Relaxed point defects in Mo2Zr34O37 (Amm2)

Each is one defect in a periodic cell, named by the atoms that it adds and removes. Nearby atoms may have rearranged, and its site needn't be the most stable one. Unless it was free, the lattice is the bulk crystal's, which may come from another functional.

One O vacancy (Mo2O36Zr34, net moment 2.6 μB), relaxed in r2SCAN:
72
Lattice="-9.5211 0 0 0 -9.188 5.286 0 -18.3759 21.1441" pbc="T T T"
O -7.94 -4.597 4.782
O -4.761 -4.601 4.774
O -1.581 -4.597 4.782
Zr -6.365 -6.13 5.273
Zr -3.156 -6.13 5.273
Zr 0 -6.145 5.271
O -4.761 -6.483 6.834
O -7.946 -6.445 6.856
O -1.575 -6.445 6.856
O -7.96 -9.188 7.412
O -4.761 -9.188 7.423
O -1.561 -9.188 7.412
Zr -6.366 -10.712 7.919
Zr -3.155 -10.712 7.919
Zr 0 -10.702 7.904
Zr -6.366 -7.664 7.919
Zr -3.155 -7.664 7.919
Zr 0 -7.674 7.904
O -7.941 -11.051 9.488
O -1.58 -11.051 9.488
O -4.761 -11.043 9.488
Zr -6.347 -12.251 10.564
Zr -3.174 -12.251 10.564
Zr 0 -12.25 10.563
Zr -7.936 -9.188 10.559
Zr -1.585 -9.188 10.559
O -7.941 -11.915 12.138
O -4.761 -11.919 12.144
O -1.581 -11.915 12.138
Zr -7.936 -13.779 13.207
Zr -4.761 -13.794 13.198
Zr -1.585 -13.779 13.207
O -7.941 -16.513 14.774
O -4.761 -16.521 14.774
O -1.58 -16.513 14.774
O -4.761 -13.775 15.346
O -7.94 -13.778 15.354
O -1.581 -13.778 15.354
Zr -6.347 -15.313 15.85
Zr -3.174 -15.313 15.85
Zr 0 -15.314 15.849
Zr -4.761 -18.376 15.862
O -7.941 -15.649 17.424
O -4.761 -15.644 17.43
O -1.581 -15.649 17.424
O -7.945 -18.376 17.98
O -4.761 -18.376 18.024
O -1.576 -18.376 17.98
Zr -6.366 -19.909 18.499
Zr -3.156 -19.909 18.499
Zr 0 -19.902 18.515
Zr -6.366 -16.843 18.499
Zr -3.156 -16.843 18.499
Zr 0 -16.85 18.515
O -7.959 -20.23 20.07
O -4.761 -20.239 20.065
O -1.563 -20.23 20.07
Zr -6.365 -21.434 21.131
Zr -3.156 -21.434 21.131
Zr 0 -21.419 21.129
Mo -7.627 -18.376 21.135
Zr -4.761 -18.376 21.134
Mo -1.894 -18.376 21.135
O -7.946 -21.119 22.714
O -4.761 -21.081 22.692
O -1.575 -21.119 22.714
Zr -7.936 -22.973 23.779
Zr -4.761 -22.957 23.77
Zr -1.585 -22.973 23.779
O -7.959 -25.71 25.356
O -4.761 -25.701 25.351
O -1.563 -25.71 25.356
